Relaxed structures: amorphous SiO2/HfO2 with an oxide layer of 75% W and 25% Ta

Each slab has the added oxide between SiO2 below and HfO2 above. Learned potentials melted, quenched and relaxed it. DFT then relaxed only its middle, for up to 12 steps.

A slab (Hf24O119Si24Ta2W6), relaxed in r2SCAN:
175
Lattice="10.5 0 0 0 10.5 0 0 0 31" pbc="T T F"
O 2.17 0.05 5.528
O 9.89 1.242 5.487
O 4.675 0.869 5.553
O 7.197 1.579 5.73
O 4.207 8.718 5.889
O 5.341 3.475 6.008
Si 0.76 0.581 6.18
Si 3.661 10.243 6.158
Si 5.706 1.906 6.273
O 4.379 6.017 6.267
O 2.787 3.875 6.369
Si 8.631 1.666 6.48
Si 4.265 4.461 6.722
Si 4.683 7.5 6.88
O 0.191 9.733 6.887
O 0.354 4.46 7.038
O 1.183 1.843 7.105
O 8.65 3.185 7.069
O 6.298 7.531 7.141
Si 1.56 3.396 7.317
O 8.454 5.859 7.444
O 8.646 0.603 7.723
Si 9.352 4.511 7.673
O 3.704 10.429 7.783
O 5.608 1.663 7.89
Si 7.62 7.162 8.028
O 8.622 8.437 8.025
Si 9.533 9.768 8.03
O 3.813 7.754 8.236
O 4.452 4.374 8.346
Si 4.726 0.668 8.813
O 2.054 3.38 8.862
O 9.582 4.357 9.269
O 10.333 10.069 9.442
Si 3.223 4.302 9.459
O 2.654 5.801 9.565
O 7.351 6.719 9.594
O 5.763 10.224 9.635
Si 3.561 7.123 9.715
O 3.857 1.419 9.893
O 9.673 1.978 10.221
O 4.963 6.685 10.363
Si 0.03 0.673 10.632
Si 9.474 3.528 10.585
O 3.328 3.624 10.931
Si 6.44 7.003 10.919
O 2.811 7.957 10.889
O 1.538 1.235 10.987
Si 2.991 2.016 11.099
Si 6.078 9.978 11.222
O 8.04 3.847 11.28
O 6.764 8.525 11.313
O 0.176 4.161 11.492
O 7.172 0.496 11.859
O 9.834 0.024 11.958
O 4.666 9.932 11.997
O 6.494 6.257 12.403
O 3.636 1.662 12.538
Si 2.728 7.588 12.483
Si 8.538 0.626 12.752
O 1.575 6.456 12.771
Si 8.1 3.594 12.887
O 8.906 2.193 12.988
Ta 0.556 4.877 13.181
O 4.13 7.112 13.152
O 2.383 9.028 13.171
O 1.737 3.487 13.449
W 3.518 0.006 13.464
O 6.617 3.317 13.474
O 9.099 4.745 13.494
Si 5.515 6.491 13.718
O 8.368 0.019 14.228
O 5.128 5.113 14.492
O 2.287 0.875 14.556
O 4.732 10.19 14.612
Si 5.937 3.763 14.878
O 6.225 7.378 14.928
Hf 1.462 2.575 15.235
O 0.49 4.577 15.226
O 0.453 7.059 15.31
O 10.157 1.98 15.52
O 4.966 2.744 15.683
O 7.208 3.997 15.835
O 0.189 9.822 15.806
O 2.75 8.396 15.885
Hf 8.989 0.53 16.024
O 8.407 6.435 16.184
W 1.014 8.408 16.405
Ta 10.217 5.652 16.596
W 7.112 7.634 16.625
O 7.969 9.151 16.575
O 2.652 2.795 16.813
O 4.004 0.584 16.913
O 7.502 1.615 16.897
Si 4.138 2.19 16.996
O 9.213 4.189 17.417
O 5.357 8.22 17.382
Hf 3.708 9.311 17.439
W 7.664 3.318 17.581
O 1.031 5.037 17.742
O 10.427 7.433 17.655
O 10.154 0.964 18
O 1.747 8.984 18.126
O 6.403 4.433 18.182
O 7.282 7.175 18.403
O 4.881 2.349 18.463
O 8.139 2.599 19.262
O 3.023 4.089 19.34
O 2.023 6.53 19.439
O 4.235 9.624 19.43
O 6.84 9.882 19.522
W 1.371 4.668 19.618
O 4.659 6.398 19.623
Hf 5.811 8.046 19.62
W 0.101 1.125 19.706
O 0.471 2.979 19.657
Hf 5.109 4.36 19.817
O 10.023 6.065 19.806
Hf 0.419 7.878 19.774
O 9.82 9.739 19.781
Hf 5.639 0.981 20.033
O 1.731 0.515 20.113
O 7.036 4.927 20.712
O 5.875 2.813 20.763
O 7.183 7.881 21.068
Hf 8.232 9.689 21.09
Hf 8.516 6.174 21.177
Hf 3.206 6.462 21.177
O 1.814 8.241 21.198
Hf 3.094 9.775 21.199
O 9.66 1.243 21.333
Hf 7.855 2.992 21.26
O 7.188 0.935 21.408
O 1.592 5.015 21.355
O 4.387 0.778 21.545
O 4.341 4.837 21.632
O 9.645 8.005 21.569
O 4.411 8.165 21.572
O 9.341 4.411 21.708
O 3.175 2.818 23.28
O 8.425 2.811 23.276
O 3.167 6.327 23.285
O 8.419 6.321 23.277
O 3.165 9.825 23.282
O 8.416 9.822 23.275
O 0.453 2.819 23.469
O 5.702 2.819 23.469
O 0.446 6.321 23.476
O 5.694 6.322 23.478
O 0.443 9.822 23.476
O 5.693 9.82 23.477
Hf 4.581 1.071 23.764
Hf 9.831 1.071 23.761
Hf 4.585 4.569 23.765
Hf 9.836 4.567 23.76
Hf 4.579 8.073 23.77
Hf 9.83 8.072 23.762
Hf 1.918 2.819 24.863
Hf 7.17 2.816 24.86
Hf 1.916 6.321 24.866
Hf 7.169 6.319 24.862
Hf 1.914 9.822 24.866
Hf 7.166 9.82 24.862
O 3.209 1.072 25.238
O 8.459 1.066 25.235
O 3.213 4.57 25.234
O 8.464 4.566 25.228
O 3.208 8.076 25.242
O 8.46 8.071 25.232
O 0.767 1.075 25.291
O 6.019 1.072 25.29
O 0.773 4.569 25.289
O 6.025 4.567 25.29
O 0.767 8.072 25.289
O 6.02 8.07 25.292

A slab (Hf24O119Si24Ta2W6), relaxed in r2SCAN:
175
Lattice="10.5 0 0 0 10.5 0 0 0 31" pbc="T T F"
O 2.688 8.373 5.468
O 5.634 8.903 5.508
O 8.114 7.74 5.565
O 8.917 5.226 5.8
O 0.233 7.231 5.79
O 9.83 2.774 6.013
O 2.514 5.866 6.138
O 7.098 3.295 6.217
Si 9.237 6.753 6.228
Si 4.132 8.754 6.17
O 1.936 1.716 6.288
Si 1.753 7.309 6.315
Si 7.04 8.724 6.312
O 4.581 2.198 6.478
Si 8.638 3.799 6.513
O 4.945 4.82 6.458
O 7.721 10.191 6.531
Si 0.407 1.832 6.84
O 3.812 10.216 6.778
O 10.269 0.332 6.884
Si 5.612 3.394 6.882
Si 3.354 1.25 6.989
Si 3.883 5.871 7.033
O 4.424 7.41 7.058
Si 8.854 0.055 7.644
O 6.888 8.104 7.834
O 9.16 6.843 7.851
O 1.863 7.658 7.935
O 8.757 3.938 8.14
O 0.353 2.418 8.378
O 8.46 1.379 8.494
O 5.71 3.415 8.486
O 3.043 1.366 8.558
O 3.432 5.638 8.588
Si 8.254 7.881 8.705
O 9.001 9.326 8.688
Si 9.342 2.672 8.972
Si 2.546 6.866 9.213
Si 5.614 3.335 10.08
O 1.234 6.478 10.1
Si 3.261 1.537 10.165
O 8.019 7.395 10.208
O 3.526 7.69 10.192
O 4.096 2.902 10.457
O 9.229 2.878 10.551
O 4.197 0.328 10.75
O 6.663 2.253 10.7
O 5.977 4.801 10.662
O 0.117 8.841 10.979
O 1.884 1.558 11.077
O 8.577 0.482 11.309
Si 8.11 2.037 11.398
Si 0.691 7.336 11.372
Si 8.385 7.255 11.791
Si 3.599 7.496 11.815
Si 9.593 9.823 11.851
O 9.871 6.569 11.964
Si 5.865 5.459 12.133
O 4.424 6.177 12.259
O 2.034 7.472 12.315
O 4.52 8.704 12.342
Si 4.301 10.296 12.285
O 7.157 6.416 12.424
O 8.551 8.73 12.48
Si 1.564 0.971 12.584
O 0.161 0.174 12.721
O 2.83 0.028 12.926
O 8.091 2.702 12.881
O 5.446 0.527 13.181
O 5.914 4.244 13.208
O 1.497 2.027 13.825
Si 7.094 3.423 13.94
O 6.515 2.289 14.906
O 7.837 4.496 14.919
W 5.66 0.61 15.128
O 7.422 10.249 15.12
O 4.526 9.655 15.151
O 2.35 7.535 15.348
O 4.09 1.731 15.476
Ta 2.265 1.762 15.579
O 2.117 10.341 15.556
O 1.947 3.828 15.75
O 10.049 5.6 15.831
O 8.072 7.338 15.821
W 3.056 8.834 16.174
W 8.053 5.715 16.318
W 0.558 4.416 16.722
O 9.764 0.033 16.76
O 5.998 0.491 16.934
O 10.025 2.992 16.928
O 4.657 7.945 16.898
W 7.95 10.4 16.923
O 6.26 5.709 16.985
O 1.687 1.695 17.367
O 3.516 5.681 17.699
O 2.357 8.857 17.842
O 7.769 8.97 17.917
O 8.085 1.41 17.98
O 8.598 5.307 18.004
W 4.975 6.562 18.077
Hf 10.375 1.322 18.276
O 1.091 5.054 18.271
O 4.431 7.873 19.418
O 6.759 6.96 19.478
O 1.313 0.313 19.623
O 9.605 2.704 19.626
O 4.797 5.454 19.687
O 9.302 10.455 19.704
O 3.854 0.107 19.844
O 1.565 3.134 19.804
Hf 2.671 4.944 19.839
O 3.966 3.103 19.896
O 6.998 3.553 19.866
Hf 2.644 8.839 19.896
O 6.747 10.421 19.928
Hf 7.951 5.363 20.041
O 2.002 6.896 20.019
O 9.323 7.037 20.004
Hf 7.786 1.676 20.14
Hf 7.9 8.694 20.1
Ta 2.7 1.647 20.366
Hf 5.179 6.931 21.246
Hf 0.068 3.328 21.326
Hf 5.404 3.667 21.278
Hf 0.297 6.877 21.316
O 1.139 8.786 21.331
Hf 5.286 10.378 21.343
O 1.201 5.031 21.363
Hf 10.473 10.437 21.368
O 6.251 1.773 21.516
O 6.413 8.562 21.513
O 9.197 4.977 21.627
O 6.535 5.391 21.592
O 1.234 1.623 21.746
O 3.841 8.687 21.728
O 9.063 1.633 21.806
O 3.832 5.166 21.789
O 9.089 8.863 21.79
O 3.8 1.534 21.886
O 5.013 3.422 23.438
O 10.264 3.414 23.441
O 5.019 6.914 23.438
O 10.267 6.917 23.438
O 5.017 10.412 23.441
O 10.267 10.414 23.44
O 2.488 3.415 23.636
O 7.738 3.416 23.635
O 2.494 6.917 23.63
O 7.743 6.917 23.637
O 2.491 10.416 23.636
O 7.741 10.414 23.632
Hf 3.604 1.666 23.925
Hf 8.855 1.666 23.924
Hf 3.606 5.166 23.922
Hf 8.855 5.166 23.924
Hf 3.61 8.667 23.924
Hf 8.859 8.666 23.925
Hf 1.018 3.414 25.024
Hf 6.267 3.416 25.022
Hf 1.025 6.915 25.02
Hf 6.272 6.915 25.024
Hf 1.022 10.413 25.024
Hf 6.275 10.414 25.022
O 4.978 1.671 25.393
O 7.418 1.664 25.447
O 10.227 1.666 25.397
O 2.168 5.166 25.445
O 4.975 5.169 25.399
O 7.417 5.164 25.448
O 10.228 5.168 25.395
O 2.174 8.664 25.447
O 4.983 8.665 25.398
O 7.424 8.667 25.45
O 10.233 8.667 25.398
O 2.167 1.664 25.451

A slab (Hf24O119Si24Ta2W6), relaxed in r2SCAN:
175
Lattice="10.5 0 0 0 10.5 0 0 0 31" pbc="T T F"
O 8.064 9.692 5.397
O 6.904 7.275 5.638
O 8.141 2.042 5.838
O 1.685 6.778 5.908
O 9.667 7.594 5.912
O 1.143 9.414 5.902
O 4.306 6.373 6.034
Si 8.178 8.204 6.102
O 1.596 1.596 6.216
O 2.412 4.269 6.276
Si 8.206 0.493 6.392
Si 0.683 7.931 6.436
O 10.346 3.455 6.591
Si 2.838 5.842 6.562
Si 5.647 7.048 6.69
Si 0.858 0.258 6.784
Si 1.409 3.101 6.849
O 9.749 0.4 6.906
Si 8.802 3.103 6.915
O 8.108 4.556 7.09
O 5.395 8.51 7.42
O 6.993 0.261 7.487
O 7.948 8.412 7.723
O 6.148 6.028 7.839
O 0.767 7.976 8.066
O 2.857 6.079 8.156
Si 6.639 9.309 8.155
O 8.52 2.298 8.311
O 1.36 10.481 8.307
O 1.627 2.932 8.436
Si 7.375 5.182 8.407
Si 0.899 9.18 9.157
O 6.852 3.969 9.341
O 8.495 5.816 9.376
Si 7.508 2.526 9.601
Si 2.668 2.852 9.642
O 3.734 4.077 9.562
Si 3.439 5.688 9.63
O 3.272 1.347 9.679
O 6.551 9.371 9.737
O 6.285 1.469 9.785
O 2.247 9.245 10.135
O 4.76 6.475 10.193
O 10.14 9.245 10.188
Si 6.052 0.125 10.648
Si 3.046 0.052 10.679
O 2.257 6.04 10.666
O 1.839 3.058 11.017
Si 8.86 5.794 10.959
O 4.566 10.172 11.041
O 8.248 2.55 11.05
O 10.382 5.349 11.236
O 8.659 7.343 11.314
Si 9.764 8.478 11.596
Si 1.154 6.186 11.81
O 6.927 0.223 11.976
O 2.332 0.669 12.012
O 7.937 4.918 11.972
Ta 5.153 6.958 12.037
O 0.618 7.711 12.082
Si 2.365 2.266 12.318
Si 7.935 3.34 12.452
O 3.664 7.68 12.461
O 3.877 2.747 12.642
O 6.514 8.215 12.68
O 9.001 9.393 12.706
O 5.011 5.221 12.768
Si 7.387 9.548 12.991
O 6.465 3.105 13.147
O 1.655 5.546 13.228
O 1.245 2.573 13.435
Si 4.957 3.728 13.402
O 9.107 2.899 13.504
O 7.051 10.209 14.465
O 4.525 9.347 14.552
Si 1.611 6.138 14.736
W 0.017 2.523 14.813
O 4.358 3.834 14.896
O 2.592 7.43 14.872
O 0.085 6.676 14.978
O 9.965 0.915 15.263
O 5.497 6.886 15.287
O 9.108 8.814 15.594
O 4.717 1.418 15.688
W 5.533 10.35 15.654
O 9.807 3.909 15.775
O 1.557 2.433 15.916
O 2.009 5.08 15.915
W 4.136 7.726 15.885
Hf 3.411 2.997 16.392
O 6.606 4.358 16.388
W 9.739 7.397 16.504
O 8.064 2.143 16.613
Hf 8.723 0.056 16.79
O 8.664 6.029 16.82
W 8.158 3.905 16.909
O 4.632 9.228 16.936
O 6.811 10.289 17.014
O 3.58 6.789 17.271
O 0.882 7.21 17.359
Ta 1.917 5.609 17.929
O 3.352 4.163 18.037
O 9.29 8.574 18.017
O 3.763 1.505 18.054
O 9.36 0.814 18.438
O 0.448 4.64 18.422
O 8.206 4.048 18.7
O 2.673 6.042 19.64
O 5.687 0.13 19.707
W 4.275 1.292 19.723
O 5.425 2.889 19.888
O 5.468 5.954 19.856
O 0.249 6.555 20.018
Hf 9.63 8.232 20.007
O 0.456 9.845 20.03
Hf 9.514 4.873 20.107
Hf 4.072 4.605 20.167
Hf 9.628 0.957 20.339
O 10.313 2.902 20.295
O 8.263 6.734 20.295
O 3.13 0.139 20.508
O 3.008 2.648 20.456
O 8.397 9.616 20.768
O 7.922 1.454 21.325
O 7.905 4.492 21.378
Hf 6.613 6.31 21.353
Hf 1.661 6.491 21.51
Hf 6.599 10.085 21.467
Hf 6.646 2.961 21.561
Hf 1.39 3.092 21.569
O 2.795 8.084 21.634
Hf 1.699 9.695 21.591
O 2.713 4.747 21.748
O 0.175 4.784 21.946
O 5.934 8.222 21.88
O 0.571 1.145 21.977
O 5.383 1.228 22.03
O 5.369 4.62 22.007
O 0.193 8.182 21.999
O 1.404 2.951 23.643
O 1.408 6.447 23.643
O 6.659 6.441 23.648
O 1.404 9.945 23.642
O 6.653 9.951 23.65
O 6.66 2.948 23.651
O 4.129 2.947 23.836
O 9.38 2.952 23.847
O 4.132 6.447 23.844
O 9.381 6.451 23.84
O 9.374 9.948 23.834
O 4.128 9.95 23.845
Hf 5.244 1.2 24.134
Hf 10.49 1.198 24.123
Hf 5.246 4.697 24.131
Hf 10.495 4.702 24.128
Hf 5.242 8.199 24.131
Hf 10.494 8.201 24.125
Hf 2.656 2.947 25.227
Hf 7.908 2.949 25.238
Hf 2.656 6.447 25.23
Hf 7.909 6.448 25.233
Hf 2.653 9.947 25.229
Hf 7.907 9.947 25.231
O 1.357 1.198 25.595
O 6.61 1.202 25.61
O 1.358 4.703 25.605
O 3.801 4.693 25.65
O 6.611 4.697 25.609
O 1.361 8.2 25.6
O 6.613 8.197 25.601
O 3.799 1.202 25.655
O 9.052 1.193 25.651
O 9.054 4.703 25.656
O 3.802 8.197 25.655
O 9.055 8.2 25.652

A slab (Hf24O119Si24Ta2W6), relaxed in r2SCAN:
175
Lattice="10.5 0 0 0 10.5 0 0 0 31" pbc="T T F"
O 3.106 8.949 5.403
O 0.48 10.253 5.432
O 5.95 8.423 5.554
O 4.925 0.256 5.884
O 8.492 9.428 5.991
O 8.967 1.576 6.132
Si 4.584 9.181 6.081
Si 1.683 9.349 6.126
O 7.892 6.78 6.229
Si 9.61 0.079 6.31
Si 7.364 8.308 6.398
O 0.907 7.991 6.519
O 6.48 2.259 6.647
O 8.209 4.13 6.822
O 10.202 5.732 6.942
Si 5.309 1.259 7.088
Si 8.014 2.541 7.054
Si 8.597 5.654 7.173
O 2.145 10.183 7.438
O 3.987 2.076 7.456
Si 0.682 6.831 7.598
O 4.511 8.769 7.675
O 10.131 0.107 7.868
O 2.105 6.207 7.969
O 7.072 8.589 7.982
Si 1.116 0.447 8.431
O 5.833 0.377 8.35
O 1.533 2.036 8.416
O 8.243 2.182 8.626
Si 5.747 9.278 8.62
Si 3.064 2.583 8.654
O 3.358 4.165 8.722
O 8.265 6.064 8.723
O 0.012 7.313 9.002
Si 2.675 5.5 9.289
Si 9.157 6.934 9.75
O 1.3 10.257 9.862
O 3.558 1.936 10.043
O 5.42 8.931 10.134
Si 8.502 1.999 10.235
O 1.408 4.919 10.204
O 3.553 6.455 10.218
O 9.962 1.396 10.555
O 8.175 7.715 10.798
O 7.407 1.008 10.933
O 8.413 3.45 10.997
Si 0.583 0.377 11.194
O 10.014 6.401 11.17
Si 3.306 1.514 11.584
Si 0.811 5.396 11.621
Si 4.967 9.271 11.659
O 4.078 0.101 11.781
O 1.734 1.289 11.898
Si 3.52 6.55 11.861
O 0.021 9.699 12.082
Si 8.726 6.985 12.18
O 4.146 7.99 12.231
O 1.931 6.333 12.308
Si 8.774 4.106 12.449
O 10.421 4.335 12.446
O 4.351 5.31 12.425
O 6.372 9.554 12.437
Si 7.157 0.479 12.463
O 3.847 2.697 12.518
O 8.046 5.586 12.525
O 8.579 0.363 13.24
O 6.283 1.528 13.3
Si 4.143 4.022 13.416
O 9.233 7.81 13.413
O 8.17 3.284 13.675
W 9.706 9.575 14.002
O 5.567 3.851 14.156
Si 6.73 2.752 14.265
O 2.89 4.325 14.344
O 0.832 9.989 14.635
O 1.362 2.18 14.773
O 3.752 10.015 15.244
O 0.097 4.557 15.271
O 8.819 9.469 15.446
Ta 2.213 0.688 15.606
O 5.028 7.412 15.552
W 1.58 3.861 15.701
O 6.902 2.264 15.782
O 3.504 2.054 16.204
W 4.055 8.554 16.378
O 9.624 1.921 16.557
O 2.409 7.921 16.562
O 2.351 5.387 16.662
O 10.264 6.66 17.026
O 1.792 0.469 17.317
W 8.08 2.12 17.251
O 1.442 3.111 17.351
W 1.599 6.526 17.909
O 4.684 8.833 18.023
W 3.148 2.126 18.11
O 8.035 8.492 18.124
O 8.027 3.619 18.198
O 7.772 0.713 18.271
O 4.116 3.578 18.465
Ta 9.316 7.284 18.533
O 4.139 0.816 18.649
O 0.611 8.16 18.657
O 0.834 5.262 18.919
O 2.801 6.99 19.143
O 2.142 2.199 19.736
O 8.917 5.87 19.802
Hf 7.826 9.736 19.865
O 6.057 0.22 20.096
O 9.754 0.249 20.061
Hf 4.58 9.343 20.124
O 6.228 2.846 20.161
O 6.169 5.407 20.187
O 9.66 3.064 20.257
O 6.355 8.289 20.267
O 9.325 8.287 20.334
O 2.583 10.016 20.268
Hf 7.856 4.026 20.385
Hf 0.704 9.326 20.409
Hf 0.979 3.833 20.51
Hf 4.65 4.093 20.453
O 2.761 4.817 20.487
O 4.193 7.754 21.44
O 0.983 7.668 21.546
Hf 2.641 1.137 21.641
Hf 2.644 6.463 21.638
Hf 6.141 1.427 21.683
Hf 9.609 1.471 21.695
O 4.232 2.476 21.661
Hf 9.427 6.718 21.75
Hf 6.143 6.808 21.676
O 7.899 0.033 21.93
O 7.883 2.55 21.935
O 1.01 2.424 21.972
O 0.728 5.186 22.035
O 7.989 5.167 22.098
O 0.828 10.431 22.141
O 4.419 10.454 22.057
O 4.495 5.303 22.168
O 7.842 7.676 22.289
O 2.632 1.082 23.763
O 6.133 1.082 23.766
O 9.633 1.083 23.766
O 2.634 6.334 23.772
O 6.133 6.33 23.769
O 9.636 6.334 23.769
O 2.636 3.807 23.961
O 6.135 3.803 23.963
O 9.636 3.807 23.966
O 2.636 9.055 23.964
O 6.136 9.053 23.961
O 9.634 9.055 23.963
Hf 0.884 10.17 24.247
Hf 4.387 10.168 24.246
Hf 7.886 10.17 24.25
Hf 0.885 4.922 24.254
Hf 4.386 4.92 24.252
Hf 7.886 4.919 24.251
Hf 2.635 2.332 25.349
Hf 6.135 2.331 25.352
Hf 9.635 2.332 25.352
Hf 2.634 7.584 25.357
Hf 6.135 7.582 25.353
Hf 9.634 7.583 25.354
O 0.885 1.037 25.719
O 4.385 1.036 25.717
O 7.886 1.036 25.724
O 0.884 6.288 25.727
O 4.386 6.287 25.725
O 7.885 6.287 25.722
O 0.888 3.477 25.776
O 4.385 3.478 25.777
O 7.884 3.477 25.778
O 0.884 8.73 25.776
O 4.386 8.729 25.777
O 7.883 8.728 25.777

A slab (Hf24O119Si24Ta2W6), relaxed in r2SCAN:
175
Lattice="10.5 0 0 0 10.5 0 0 0 31" pbc="T T F"
O 5.563 3.87 5.438
O 8.309 4.967 5.452
O 2.836 3.386 5.672
O 0.028 6.51 5.711
O 0.514 9.245 5.827
O 0.252 3.848 5.935
O 1.137 1.319 6.13
Si 7.028 4.199 6.14
Si 9.777 5.136 6.174
O 6.629 0.207 6.332
O 7.637 2.713 6.348
Si 4.324 3.213 6.314
O 9.182 0.542 6.351
O 4.456 1.588 6.443
Si 1.472 2.885 6.408
Si 0.607 7.782 6.542
O 4.326 9.26 6.491
Si 0.201 0.11 6.663
Si 7.81 1.194 6.848
Si 5.103 0.162 6.884
O 2.194 7.564 6.86
O 6.644 5.121 7.435
Si 3.623 8.075 7.43
O 4.559 6.758 7.644
O 4.365 4.037 7.737
O 9.522 5.233 7.761
O 10.154 7.907 7.865
O 1.792 2.909 8
Si 5.218 5.362 8.203
O 0.399 10.289 8.284
O 7.838 1.337 8.45
O 5.194 0.178 8.492
O 3.38 8.829 8.856
Si 10.381 8.952 9.097
Si 9.403 4.796 9.291
Si 1.563 3.229 9.546
O 8.088 3.87 9.479
Si 4.473 9.77 9.598
Si 7.923 2.271 9.738
O 0.092 3.819 9.711
O 5.422 5.45 9.814
O 2.545 4.412 10.072
O 0.843 8.087 10.11
O 9.098 9.289 10.056
O 9.513 6.092 10.252
O 5.516 8.757 10.295
O 9.151 1.735 10.644
O 1.69 1.99 10.595
O 6.55 2.108 10.565
O 3.886 0.28 10.699
Si 0.119 6.971 11.08
Si 5.357 5.502 11.45
Si 2.421 4.941 11.613
Si 8.89 9.129 11.691
O 1.223 6.022 11.765
Si 5.857 8.508 11.854
O 3.831 5.587 11.961
Si 6.421 2.582 12.114
O 6.079 4.181 12.096
O 5.936 6.898 12.064
O 7.349 9.028 12.113
Si 9.242 1.519 12.245
Si 1.695 2.136 12.226
O 9.754 7.83 12.157
Si 4.176 0.453 12.281
O 9.392 10.433 12.493
O 2.182 3.648 12.565
O 5.242 1.62 12.677
O 4.807 9.479 12.713
O 0.164 2.093 12.806
O 7.88 2.247 12.831
O 2.72 1.002 12.855
O 2.963 7.173 14.504
O 4.147 3.059 14.888
O 6.534 3.942 15.11
O 1.548 2.822 15.437
O 9.47 1.275 15.498
O 9.291 4.241 15.456
O 2.178 0.459 15.943
O 4.63 8.803 15.918
W 3.312 2.202 16.101
Ta 10.339 2.727 16.102
W 3.539 7.398 16.081
W 7.638 4.317 16.322
O 7.404 10.038 16.329
O 4.788 6.036 16.395
O 4.567 0.979 16.671
O 2.04 5.98 16.723
O 7.378 6.041 16.799
O 10.255 9.459 16.824
O 2.244 8.58 17.032
O 8.223 2.679 17.246
Hf 5.741 9.934 17.296
W 1.3 10.153 17.28
Hf 8.723 0.445 17.395
O 0.372 1.354 17.605
O 3.227 3.171 17.615
O 6.355 7.974 17.728
O 0.147 4.032 17.75
O 10.052 6.768 17.949
O 6.511 4.246 18.046
W 0.936 5.692 18.03
W 5.781 6.328 18.062
O 4.035 7.289 18.279
O 6.875 0.858 18.406
Ta 7.171 2.66 19.144
O 8.996 9.72 19.19
O 1.711 9.942 19.194
O 8.97 1.669 19.338
O 4.49 4.939 19.276
O 4.765 9.869 19.303
O 1.498 7.186 19.391
O 5.268 2.329 19.58
O 1.611 4.694 19.555
O 1.726 2.119 19.683
Hf 3.467 3.193 19.706
O 8.6 4.063 19.688
Hf 3.277 8.494 19.689
Hf 10.014 8.089 19.817
Hf 10.432 2.984 19.911
O 6.035 6.772 19.851
O 8.408 7.081 20.046
Hf 5.342 0.582 20.929
Hf 8.682 0.314 20.967
O 7.124 1.782 20.988
Hf 1.754 0.6 21.084
Hf 8.676 5.496 21.109
Hf 5.032 5.628 21.085
O 3.451 6.999 21.115
O 3.545 1.604 21.216
Hf 1.712 5.912 21.186
O 10.407 1.557 21.348
O 10.447 6.788 21.386
O 10.361 9.487 21.419
O 10.449 4.29 21.512
O 3.337 4.358 21.516
O 6.817 4.69 21.549
O 3.216 9.577 21.462
O 6.901 9.788 21.5
O 1.629 0.281 23.171
O 5.134 0.279 23.17
O 8.632 0.283 23.172
O 1.638 5.532 23.184
O 5.137 5.531 23.184
O 8.639 5.536 23.191
O 1.633 3.005 23.376
O 5.136 3.004 23.373
O 8.635 3.008 23.379
O 5.136 8.25 23.369
O 1.637 8.252 23.368
O 8.636 8.255 23.377
Hf 3.385 4.12 23.665
Hf 6.885 4.122 23.67
Hf 10.386 4.123 23.672
Hf 3.386 9.368 23.651
Hf 6.885 9.368 23.655
Hf 10.387 9.37 23.653
Hf 1.632 1.53 24.759
Hf 5.134 1.53 24.758
Hf 8.633 1.53 24.76
Hf 1.639 6.785 24.766
Hf 5.136 6.784 24.767
Hf 8.639 6.787 24.773
O 3.384 0.237 25.122
O 6.882 0.235 25.127
O 10.381 0.235 25.128
O 3.389 5.489 25.139
O 6.886 5.489 25.145
O 10.394 5.489 25.148
O 3.383 2.678 25.188
O 6.882 2.677 25.192
O 10.383 2.677 25.194
O 3.387 7.933 25.187
O 6.885 7.932 25.188
O 10.39 7.933 25.187
